Relaxed crystal structures

NaAgZr2F11 (C2/m), relaxed in r2SCAN:
{"group": "C2/m", "cell": {"a": 9.452, "b": 6.842, "c": 7.813, "beta": 114.51}, "sites": [["Na", "2a", 0, 0, 0], ["Zr", "4i", 0.5081, 0, 0.7727], ["Ag", "2c", 0, 0, 0.5], ["F", "2d", 0, 0.5, 0.5], ["F", "4g", 0, 0.3303, 0], ["F", "4i", 0.279, 0, 0.658], ["F", "4i", 0.2626, 0, 0.111], ["F", "8j", -0.0054, 0.2051, 0.2938]]}

Na4AgHgF8 (I4/mmm), relaxed in r2SCAN:
{"group": "I4/mmm", "cell": {"a": 6.262, "c": 9.916}, "sites": [["Ag", "2a", 0, 0, 0], ["Hg", "2b", 0, 0, 0.5], ["Na", "8f", 0.25, 0.25, 0.25], ["F", "8h", 0.2382, 0.2382, 0], ["F", "4e", 0, 0, 0.2693], ["F", "4d", 0, 0.5, 0.25]]}

NaAgPb2F11 (P-1), relaxed in r2SCAN:
{"group": "P-1", "cell": {"a": 5.979, "b": 5.678, "c": 8.009, "alpha": 111.33, "beta": 110.09, "gamma": 71.62}, "sites": [["Na", "1a", 0, 0, 0], ["Ag", "1b", 0, 0, 0.5], ["Pb", "2i", 0.5062, 0.5066, 0.772], ["F", "1h", 0.5, 0.5, 0.5], ["F", "2i", 0.7038, 0.3601, 0.0168], ["F", "2i", 0.3379, 0.2069, 0.653], ["F", "2i", 0.3139, 0.2039, 0.107], ["F", "2i", 0.8313, 0.2278, 0.3119], ["F", "2i", 0.16, 0.7667, 0.2793]]}

NaPb2PdF11 (C2/m), relaxed in r2SCAN:
{"group": "C2/m", "cell": {"a": 9.52, "b": 6.943, "c": 7.965, "beta": 116.14}, "sites": [["Na", "2a", 0, 0, 0], ["Pb", "4i", 0.4982, 0, 0.2307], ["Pd", "2c", 0, 0, 0.5], ["F", "2d", 0, 0.5, 0.5], ["F", "4g", 0, 0.3197, 0], ["F", "4i", 0.2609, 0, 0.1039], ["F", "4i", 0.2611, 0, 0.6444], ["F", "8j", 0.0029, 0.1857, 0.3114]]}

Na2AgPbF8 (P4), relaxed in r2SCAN:
{"group": "P4", "cell": {"a": 5.357, "c": 5.436}, "sites": [["Ag", "1a", 0, 0, 0], ["Pb", "1b", 0.5, 0.5, 0.1131], ["Na", "2c", 0, 0.5, 0.5628], ["F", "4d", 0.3033, 0.228, -0.1369], ["F", "4d", 0.2498, 0.2711, 0.3219]]}

NaPdZr2F11 (C2/m), relaxed in r2SCAN:
{"group": "C2/m", "cell": {"a": 9.291, "b": 6.86, "c": 7.857, "beta": 116.04}, "sites": [["Na", "2a", 0, 0, 0], ["Zr", "4i", 0.5005, 0, 0.7691], ["Pd", "2c", 0, 0, 0.5], ["F", "2d", 0, 0.5, 0.5], ["F", "4g", 0, 0.3317, 0], ["F", "4i", 0.2589, 0, 0.6518], ["F", "4i", 0.2651, 0, 0.1075], ["F", "8j", 0.0095, 0.2098, 0.2994]]}

NaPdSn2F11 (C2/m), relaxed in r2SCAN:
{"group": "C2/m", "cell": {"a": 9.153, "b": 6.779, "c": 7.751, "beta": 115.52}, "sites": [["Na", "2a", 0, 0, 0], ["Sn", "4i", 0.4997, 0, 0.7691], ["Pd", "2c", 0, 0, 0.5], ["F", "2d", 0, 0.5, 0.5], ["F", "4g", 0, 0.3315, 0], ["F", "4i", 0.2634, 0, 0.6561], ["F", "4i", 0.2678, 0, 0.1126], ["F", "8j", 0.0106, 0.2094, 0.297]]}

Na2HgPdF6 (P21/c), relaxed in r2SCAN:
{"group": "P2_1/n", "cell": {"a": 5.675, "b": 5.975, "c": 8.222, "beta": 90.9}, "sites": [["Pd", "2a", 0, 0, 0], ["Hg", "2d", 0, 0, 0.5], ["Na", "4e", 0.5086, 0.9449, 0.2293], ["F", "4e", 0.1393, 0.092, 0.2381], ["F", "4e", 0.6735, 0.1717, 0.0453], ["F", "4e", 0.1779, 0.2955, 0.9029]]}

NaPb2PdF11 (P1), relaxed in r2SCAN:
{"group": "P1", "cell": {"a": 5.83, "b": 5.561, "c": 8.049, "alpha": 111.56, "beta": 111.11, "gamma": 72.82}, "sites": [["Na", "1a", 0.985, 0.985, 0], ["Pd", "1a", -0.0169, -0.0176, 0.4654], ["Pb", "1a", 0.4817, 0.4809, 0.7311], ["Pb", "1a", 0.4846, 0.4836, 0.1945], ["F", "1a", 0.4865, 0.4833, 0.4627], ["F", "1a", 0.6956, 0.358, 0.9877], ["F", "1a", 0.2708, 0.6091, 0.9401], ["F", "1a", 0.3113, 0.1555, 0.6104], ["F", "1a", 0.6551, 0.8083, 0.3153], ["F", "1a", 0.306, 0.1754, 0.0727], ["F", "1a", 0.6555, 0.7929, 0.8562], ["F", "1a", 0.8333, 0.235, 0.2863], ["F", "1a", 0.1325, 0.7172, 0.6325], ["F", "1a", 0.152, 0.7593, 0.2417], ["F", "1a", 0.8135, 0.2094, 0.6856]]}

NaPb2PdF11 (Cm), relaxed in r2SCAN:
{"group": "Cm", "cell": {"a": 9.341, "b": 6.873, "c": 8.047, "beta": 115.78}, "sites": [["Na", "2a", 0.99, 0, 0.03], ["Pd", "2a", -0.0122, 0, 0.494], ["Pb", "2a", 0.4859, 0, 0.7609], ["Pb", "2a", 0.4909, 0, 0.2252], ["F", "2a", 0.5014, 0, 0.4985], ["F", "4b", 0.9841, 0.3239, 0.9918], ["F", "2a", 0.2404, 0, 0.6473], ["F", "2a", 0.7356, 0, 0.3291], ["F", "2a", 0.2512, 0, 0.1132], ["F", "2a", 0.7255, 0, 0.8925], ["F", "4b", 0.0054, 0.1978, 0.2967], ["F", "4b", -0.0304, 0.2012, 0.6863]]}
